Relaxed crystal structures

Sr2AgO2At (R-3m), relaxed in r2SCAN:
{"group": "R-3m", "cell": {"a": 4.1, "c": 31.608}, "sites": [["Ag", "3a", 0, 0, 0], ["Sr", "6c", 0, 0, 0.25], ["O", "6c", 0, 0, 0.0643], ["At", "3b", 0, 0, 0.5]]}

Sr2AuO2I (R-3m), relaxed in r2SCAN:
{"group": "R-3m", "cell": {"a": 4.127, "c": 30.336}, "sites": [["Au", "3a", 0, 0, 0], ["Sr", "6c", 0, 0, 0.2499], ["O", "6c", 0, 0, 0.0661], ["I", "3b", 0, 0, 0.5]]}

CuMg2O2F (R-3m), relaxed in r2SCAN:
{"group": "R-3m", "cell": {"a": 3.177, "c": 23.936}, "sites": [["Cu", "3a", 0, 0, 0], ["Mg", "6c", 0, 0, 0.2307], ["O", "6c", 0, 0, 0.0769], ["F", "3b", 0, 0, 0.5]]}

CuMg2O2F (R-3m), relaxed in r2SCAN:
{"group": "R-3m", "cell": {"a": 3.272, "c": 25.493}, "sites": [["Cu", "3a", 0, 0, 0], ["Mg", "6c", 0, 0, 0.4266], ["O", "6c", 0, 0, 0.072], ["F", "3b", 0, 0, 0.5]]}

CuBe2O2F (R-3m), relaxed in r2SCAN:
{"group": "R-3m", "cell": {"a": 2.72, "c": 23.607}, "sites": [["Cu", "3a", 0, 0, 0], ["Be", "6c", 0, 0, 0.4339], ["O", "6c", 0, 0, 0.0797], ["F", "3b", 0, 0, 0.5]]}

CuBe2O2F (P63/mmc), relaxed in r2SCAN:
{"group": "P6_3/mmc", "cell": {"a": 2.72, "c": 15.738}, "sites": [["Cu", "2c", "1/3", "2/3", 0.25], ["Be", "4e", 0, 0, 0.0991], ["O", "4f", "1/3", "2/3", 0.1304], ["F", "2a", 0, 0, 0]]}

CuBe2O2F (Cmc21), relaxed in r2SCAN:
{"group": "Cmc2_1", "cell": {"a": 8.613, "b": 5.097, "c": 4.63}, "sites": [["Cu", "4a", 0, 0.3443, 0.97], ["Be", "8b", 0.1889, 0.863, 0.035], ["O", "8b", 0.2019, 0.853, 0.3845], ["F", "4a", 0, 0.2262, 0.458]]}
